Relaxed structures: Fm-3m BaF2(111) on P63/m Si3N4(0001)

3 cells of BaF2(111) on 1 of Si3N4(0001), with [1-21] along [11-20]; the film is strained by +0.8% and +0.8% in the plane and −0.5% along its normal. The learned potential PET-MAD placed the film on the substrate, for up to three pairs of terminations. DFT then relaxed up to 6 Å on each side of the interface, with the rest of the substrate held and the rest of the film rigid, and the same atoms of each slab alone.

The interface (18 Ba, 36 F, 52 N and 39 Si atoms), relaxed in r2SCAN+rVV10:
145
Lattice="7.5971 0 0 -3.7985 6.5793 0 0 0 51.84" pbc="T T F"
N -0.004 4.39 6.663
N 5.223 0.261 6.856
N 1.411 1.934 6.863
N 4.756 4.396 6.86
Si 0.042 2.711 7.129
Si -1.481 5.187 7.132
Si 1.431 5.266 7.127
Si 5.189 1.179 8.261
Si 2.226 1.498 8.262
N 3.799 2.194 8.319
Si 3.978 3.906 8.264
N -1.04 2.274 8.359
N 2.345 4.546 8.36
N -1.315 6.343 8.361
N 5.251 0.237 9.782
N 1.377 1.915 9.782
Si -0.185 2.654 9.834
N -0.002 4.386 9.78
N 4.764 4.431 9.783
Si 1.59 5.095 9.835
Si -1.41 5.412 9.836
Si 5.178 1.157 11.245
Si 2.211 1.518 11.245
N 3.799 2.193 11.249
Si 4.006 3.905 11.245
N -1.023 2.185 11.259
N 2.416 4.599 11.258
N -1.394 6.373 11.259
N 5.205 0.201 12.701
N 1.37 1.972 12.701
Si -0.215 2.672 12.701
N 0 4.386 12.701
N 4.821 4.407 12.701
Si 1.592 5.057 12.701
Si -1.377 5.43 12.701
Si 5.176 1.149 14.152
Si 2.206 1.522 14.152
N -1.022 2.172 14.152
N 3.799 2.193 14.152
Si 4.014 3.907 14.152
N 2.428 4.608 14.152
N -1.406 6.378 14.152
N 5.205 0.201 15.604
N 1.37 1.972 15.604
Si -0.215 2.672 15.604
N 0 4.386 15.604
N 4.821 4.407 15.604
Si 1.592 5.057 15.604
Si -1.377 5.43 15.604
Si 5.176 1.149 17.055
Si 2.206 1.522 17.055
N -1.022 2.172 17.055
N 3.799 2.193 17.055
Si 4.014 3.907 17.055
N 2.428 4.608 17.055
N -1.406 6.378 17.055
N 5.205 0.201 18.506
N 1.37 1.972 18.506
Si -0.215 2.672 18.506
N 0 4.386 18.506
N 4.821 4.407 18.506
Si 1.592 5.057 18.506
Si -1.377 5.43 18.506
N -1.406 6.376 19.95
Si 5.178 1.151 19.967
Si 2.206 1.52 19.968
N -1.02 2.174 19.95
N 3.799 2.193 19.987
Si 4.011 3.909 19.967
N 2.426 4.609 19.95
N 5.216 0.218 21.424
N 1.379 1.954 21.424
Si -0.201 2.668 21.387
N -0.001 4.388 21.407
N 4.8 4.409 21.424
Si 1.59 5.071 21.387
Si -1.389 5.422 21.387
N -1.049 2.227 22.831
N 2.395 4.557 22.831
N -1.345 6.375 22.832
Si 5.195 1.132 22.931
Si 2.182 1.515 22.93
Si 4.02 3.932 22.931
N 3.799 2.193 23.04
Si -0.109 2.667 24.182
Si 1.543 5.15 24.182
Si -1.433 5.34 24.183
N 5.302 0.209 24.352
N 1.33 1.883 24.351
N 0 4.386 24.391
N 4.765 4.486 24.352
F -0.997 2.348 25.595
F 2.264 4.54 25.595
F -1.265 6.269 25.596
Ba 3.799 2.193 26.033
Ba 0.001 0 26.487
Ba 0.001 4.386 27.174
F 5.049 0.043 27.549
F 1.315 2.186 27.548
F 5.036 4.346 27.548
F -3.796 6.578 29.242
F 3.801 2.191 29.384
F 0.003 4.384 29.658
Ba 5.092 0.076 30.255
Ba 1.324 2.131 30.254
Ba 4.987 4.366 30.255
F -1.263 2.191 31.128
F 2.535 4.384 31.128
F -1.263 6.577 31.128
F 1.271 2.191 32.914
F -2.528 4.384 32.914
F 1.271 6.577 32.914
Ba -1.262 2.191 33.789
Ba 2.537 4.384 33.789
Ba -1.262 6.577 33.789
F 3.801 2.191 34.663
F 0.003 4.384 34.663
F -3.796 6.577 34.663
F -1.261 2.191 36.449
F 2.537 4.384 36.449
F -1.261 6.577 36.449
Ba 3.803 2.191 37.324
Ba 0.004 4.384 37.324
Ba -3.794 6.577 37.324
F 1.269 2.191 38.198
F -2.53 4.384 38.198
F 1.269 6.577 38.198
F 3.803 2.191 39.984
F 0.005 4.384 39.984
F -3.794 6.577 39.984
Ba 1.268 2.187 40.87
Ba 5.066 4.38 40.87
Ba 1.268 6.573 40.87
F -1.262 2.191 41.764
F 2.536 4.384 41.764
F -1.262 6.577 41.764
F 5.065 0 43.509
F 1.266 2.193 43.509
F -2.533 4.386 43.509
Ba 6.327 2.192 44.4
Ba 2.529 4.385 44.4
Ba -1.27 6.578 44.4
F 0 0.001 45.203
F 3.798 2.194 45.203
F 0 4.387 45.203

The strained slab of Fm-3m BaF2(111) alone (18 Ba and 36 F atoms), relaxed in r2SCAN+rVV10:
54
Lattice="7.5971 0 0 -3.7985 6.5793 0 0 0 33.6" pbc="T T F"
F 6.335 2.182 7.155
F 2.539 4.375 7.156
F -1.26 6.569 7.156
Ba 3.802 2.183 7.957
Ba 0.005 4.375 7.958
Ba 3.801 6.567 7.959
F 1.272 2.183 8.848
F -2.523 4.376 8.849
F 1.27 6.57 8.848
F 3.804 2.189 10.591
F 0.008 4.382 10.592
F -3.792 6.574 10.591
Ba 1.271 2.188 11.486
Ba -2.529 4.383 11.486
Ba 1.272 6.575 11.487
F -1.26 2.19 12.371
F 2.539 4.383 12.371
F -1.26 6.576 12.371
F 1.275 2.19 14.157
F -2.524 4.383 14.157
F 1.275 6.576 14.157
Ba -1.258 2.19 15.031
Ba 2.54 4.383 15.031
Ba -1.258 6.576 15.031
F 3.805 2.19 15.906
F 0.006 4.383 15.906
F -3.792 6.576 15.906
F -1.258 2.19 17.692
F 2.541 4.383 17.692
F -1.258 6.576 17.692
Ba 3.807 2.19 18.566
Ba 0.008 4.383 18.566
Ba -3.791 6.576 18.566
F 1.273 2.19 19.441
F -2.526 4.383 19.441
F 1.273 6.576 19.441
F 3.807 2.19 21.226
F 0.008 4.383 21.226
F -3.79 6.576 21.226
Ba 1.271 2.186 22.112
Ba -2.527 4.379 22.112
Ba 1.271 6.572 22.112
F -1.259 2.19 23.006
F 2.54 4.383 23.006
F -1.259 6.576 23.006
F 1.27 2.192 24.752
F -2.529 4.385 24.752
F 1.27 6.578 24.752
Ba 6.331 2.191 25.642
Ba 2.532 4.384 25.642
Ba -1.266 6.577 25.642
F 0.003 0 26.445
F 3.802 2.193 26.445
F 0.003 4.386 26.445
